Relaxed surfaces of ScPt2In2 (P-3m1)

Miller indices refer to the conventional cell with roughly a = 4.5 Å, c = 5.5 Å. A slab's termination, or an adsorbate's site, needn't be the most stable one. Unless it was free, the lattice is the bulk crystal's, which may come from another functional.

A (12-31) slab (16 In, 16 Pt and 8 Sc atoms), relaxed in r2SCAN+rVV10:
40
Lattice="7.1341 0 0 0.1654 9.6192 0 0 0 25.899" pbc="T T F"
In 1.429 5.321 7.651
Pt 0.736 2.626 7.948
Sc 0.026 0.001 8.065
In 5.773 4.286 8.215
Pt 6.485 7.004 8.314
In 4.294 8.607 8.655
Pt 3.723 5.817 9.076
Sc 2.983 3.129 9.289
Pt 2.146 0.543 9.566
In 1.667 7.445 9.818
In 7.099 2.159 10.452
Pt 6.644 9.054 10.587
Sc 5.83 6.397 10.785
Pt 5.042 3.74 11.053
In 4.366 0.933 11.252
In 2.91 5.374 11.729
Pt 2.288 2.62 11.923
Sc 1.64 9.586 12.229
Pt 0.84 6.949 12.477
In 0.2 4.22 12.666
In 5.805 8.547 13.233
Pt 5.165 5.818 13.422
Sc 4.365 3.181 13.67
Pt 3.552 0.527 13.976
In 3.094 7.393 14.17
In 1.473 2.215 14.647
Pt 0.963 9.027 14.846
Sc 0.175 6.37 15.114
Pt 6.495 3.713 15.312
In 5.875 0.989 15.447
In 4.338 5.322 16.081
Pt 3.693 2.604 16.333
Sc 2.857 0.019 16.61
Pt 2.282 6.95 16.823
In 1.711 4.16 17.244
Pt 6.654 5.763 17.585
In 0.232 8.481 17.684
Sc 5.814 3.146 17.834
Pt 5.104 0.522 17.951
In 4.576 7.446 18.248

A (02-23) slab (16 In, 16 Pt and 8 Sc atoms), relaxed in r2SCAN+rVV10:
40
Lattice="4.564 0 0 -2.282 16.1513 0 0 0 25.0433" pbc="T T F"
In 2.282 3.551 7.52
Pt 0 5.14 7.77
Sc 2.282 6.707 7.841
In 2.282 9.834 8.093
Pt 0 8.24 8.214
In 2.282 13.044 8.709
Pt 0 14.694 9.036
Sc 0 0.056 9.111
Pt 2.282 1.593 9.409
In 0 3.187 9.603
In 0 6.327 10.196
Pt 2.282 7.954 10.282
Sc 0 9.582 10.437
Pt 2.282 11.112 10.68
In 0 12.748 10.881
In 0 15.859 11.472
Pt 0 1.329 11.61
Sc 2.282 2.901 11.879
Pt 0 4.44 12.115
In 2.282 6.109 12.292
In 2.282 9.221 12.751
Pt 0 10.89 12.928
Sc 2.282 12.429 13.165
Pt 0 14.001 13.434
In 2.282 15.622 13.572
In 0 2.583 14.162
Pt 2.282 4.218 14.364
Sc 0 5.748 14.606
Pt 2.282 7.376 14.762
In 0 9.003 14.848
In 0 12.143 15.44
Pt 2.282 13.737 15.634
Sc 0 15.274 15.933
Pt 0 0.636 16.008
In 2.282 2.286 16.334
Pt 0 7.09 16.829
In 2.282 5.496 16.95
Sc 2.282 8.623 17.202
Pt 0 10.19 17.274
In 2.282 11.779 17.523

A (22-41) slab (20 In, 20 Pt and 10 Sc atoms), relaxed in r2SCAN+rVV10:
50
Lattice="7.9051 0 0 3.9525 11.2013 0 0 0 25.7384" pbc="T T F"
In 3.054 3.28 7.768
In 5.254 7.462 7.797
Pt 5.21 4.818 7.919
Sc 7.88 5.483 8.021
Pt 2.618 6.187 8.2
In 10.495 8.85 8.499
Pt 5.196 9.898 8.87
Sc 7.799 10.842 9.013
In 1.185 1.39 9.104
Pt 6.517 0.286 9.231
In 6.453 2.976 9.502
Pt 9.175 4.012 9.851
Sc 3.954 5.034 10.192
Pt 6.642 5.692 10.364
In 9.187 6.773 10.541
In 6.512 8.358 10.701
Pt 9.115 9.445 10.968
Sc 3.9 10.314 11.191
Pt 6.556 11.133 11.36
In 5.241 0.975 11.596
In 2.616 2.567 11.851
Pt 5.302 3.597 12.137
Sc 7.934 4.39 12.331
Pt 2.626 5.277 12.571
In 5.293 6.307 12.771
In 10.517 7.938 12.967
Pt 5.279 8.968 13.167
Sc 7.877 9.855 13.407
Pt 10.509 10.648 13.601
In 1.336 0.477 13.887
In 6.616 2.069 14.142
Pt 1.349 3.112 14.379
Sc 4.005 3.931 14.547
Pt 6.695 4.8 14.77
In 9.298 5.887 15.037
In 6.623 7.472 15.197
Pt 9.168 8.553 15.374
Sc 3.951 9.211 15.547
Pt 6.635 10.233 15.887
In 5.404 0.067 16.237
Pt 5.341 2.758 16.507
In 2.767 1.653 16.634
Sc 8.011 3.403 16.725
Pt 2.709 4.347 16.868
In 5.315 5.395 17.239
Pt 5.287 8.058 17.539
Sc 7.93 8.762 17.717
Pt 10.6 9.427 17.819
In 2.651 6.783 17.941
In 4.851 10.965 17.97

A (21-30) slab (28 In, 28 Pt and 14 Sc atoms), relaxed in r2SCAN+rVV10:
70
Lattice="5.4832 0 0 0 24.1504 0 0 0 25.3575" pbc="T T F"
Sc 0.096 24.055 7.684
In 3.574 21.574 7.777
In 3.609 9.367 8.089
Pt 0.869 21.565 8.065
Pt 0.896 9.258 8.171
In 1.976 6.731 8.3
In 1.996 18.98 8.327
Pt 4.711 19.063 8.523
Pt 4.686 6.867 8.602
Sc 0.036 4.334 9.036
Sc 0.015 16.451 8.995
In 3.485 1.82 9.233
In 3.562 13.809 9.277
Pt 0.796 1.725 9.459
Pt 0.837 13.884 9.511
In 1.847 11.298 9.714
Pt 4.59 11.245 9.888
In 1.966 23.293 9.999
Pt 4.633 23.324 10
Sc 5.475 20.72 10.443
Sc 0.148 8.603 10.498
Pt 0.888 18.094 10.935
In 3.577 18.132 10.902
Pt 0.882 5.979 11.018
In 3.555 6.051 10.964
Pt 4.62 3.455 11.432
In 1.942 15.52 11.408
Pt 4.629 15.571 11.392
In 1.934 3.408 11.47
Sc 0 12.939 11.866
Sc 5.428 0.885 11.954
In 3.557 10.356 12.279
Pt 0.879 10.377 12.422
Pt 0.854 22.455 12.444
In 3.559 22.396 12.482
Pt 4.604 7.736 12.936
Pt 4.629 19.808 12.913
In 1.925 19.867 12.876
In 1.927 7.757 13.079
Sc 0.055 17.228 13.403
Sc 0 5.174 13.492
In 3.541 2.593 13.95
Pt 0.863 14.657 13.926
In 3.549 14.705 13.887
Pt 0.854 2.542 13.966
Pt 4.602 12.134 14.34
Pt 4.595 0.019 14.423
In 1.928 12.062 14.393
In 1.906 24.131 14.455
Sc 5.335 9.51 14.86
Sc 0.009 21.543 14.914
Pt 0.85 18.939 15.357
In 3.517 18.97 15.358
Pt 0.893 6.868 15.469
In 3.636 6.815 15.643
Pt 4.646 4.229 15.847
Pt 4.687 16.388 15.899
In 1.921 4.304 16.081
In 1.999 16.293 16.124
Sc 5.447 13.779 16.322
Sc 5.468 1.662 16.363
Pt 0.797 11.245 16.755
Pt 0.773 23.201 16.834
In 3.488 23.283 17.03
In 3.508 11.382 17.058
Pt 4.587 8.855 17.187
In 1.874 8.746 17.269
Pt 4.614 20.699 17.292
In 1.909 20.689 17.58
Sc 5.388 18.208 17.674

A (01-13) slab (14 In, 14 Pt and 7 Sc atoms), relaxed in r2SCAN+rVV10:
35
Lattice="4.564 0 0 -2.282 13.064 0 0 0 26.1379" pbc="T T F"
In 0 3.149 7.492
Pt 2.282 1.637 7.986
Sc 0 0.07 8.115
Pt 0 11.634 8.472
In 2.282 9.987 8.583
In 2.282 6.71 9.042
Pt 0 5.127 9.542
Sc 2.282 3.615 9.694
Pt 0 1.993 10.084
In 2.282 0.434 10.454
In 0 10.349 10.796
Pt 2.282 8.751 11.058
Sc 0 7.194 11.292
Pt 2.282 5.615 11.652
In 0 3.997 12.037
In 0 0.879 12.543
Pt 0 12.302 12.854
Sc 2.282 10.763 13.069
Pt 0 9.223 13.284
In 2.282 7.582 13.595
In 2.282 4.465 14.1
Pt 0 2.846 14.486
Sc 2.282 1.267 14.846
Pt 2.282 12.775 15.08
In 0 11.177 15.342
In 0 8.027 15.684
Pt 2.282 6.468 16.054
Sc 0 4.846 16.444
Pt 2.282 3.335 16.596
In 0 1.751 17.096
In 2.282 11.538 17.555
Pt 0 9.891 17.666
Sc 2.282 8.391 18.023
Pt 0 6.824 18.152
In 2.282 5.312 18.646

A (12-32) slab (16 In, 16 Pt and 8 Sc atoms), relaxed in r2SCAN+rVV10:
40
Lattice="7.1341 0 0 1.2945 10.5693 0 0 0 24.1766" pbc="T T F"
In 2.845 0.995 7.494
Sc 5.665 4.101 7.71
In 1.429 7.58 7.663
Pt 0.573 2.264 7.82
Pt 3.677 5.914 7.759
In 5.588 0.877 8.489
In 1.51 4.625 8.627
Pt 6.411 6.44 8.795
Sc 4.332 8.241 8.752
Pt 2.172 9.989 8.798
In 7.172 8.886 10.104
Pt 4.899 10.543 10.131
Sc 1.352 1.735 10.236
Pt 6.46 3.609 10.187
In 4.237 5.278 10.319
In 4.399 2.333 11.272
Pt 2.084 4.131 11.413
Sc 7.192 5.933 11.379
Pt 5.021 7.704 11.387
In 2.763 9.351 11.431
In 2.911 6.595 12.745
Pt 2.296 1.245 12.763
Pt 7.787 8.242 12.79
Sc 5.616 10.013 12.798
In 7.115 3.043 12.904
In 0.143 0.098 13.858
Sc 3.027 3.641 13.94
Pt 5.053 1.767 13.99
Pt 0.776 5.402 14.046
In 5.636 7.059 14.073
Pt 3.502 5.956 15.378
Sc 1.342 7.704 15.424
Pt 6.397 9.505 15.382
In 2.87 0.751 15.549
In 5.926 4.499 15.688
Pt 3.807 3.112 16.357
Pt 1.997 10.031 16.417
Sc 5.849 1.275 16.466
In 4.246 8.365 16.514
In 1.535 4.381 16.683

A (10-10) slab (8 In, 8 Pt and 4 Sc atoms), relaxed in r2SCAN+rVV10 with the first 7 atoms held:
20
Lattice="4.564 0 0 0 5.4832 0 0 0 29.3927" pbc="T T F"
In 2.282 1.926 12.72
Pt 2.282 4.627 12.72
Sc 0 0 14.038
Pt 2.282 0.856 15.355
In 2.282 3.557 15.355
In 0 1.926 16.673
Pt 0 4.627 16.673
In 2.282 3.54 7.566
Pt 2.282 0.812 7.668
In 0 1.839 8.664
Pt 0 4.562 8.739
Sc 2.282 0.035 10.1
In 0 3.577 11.337
Pt 0 0.889 11.423
Sc 2.282 0.035 17.998
In 0 3.478 19.249
Pt 0 0.805 19.365
Pt 2.282 4.605 20.623
In 2.282 1.926 20.912
Sc 0 5.269 21.773
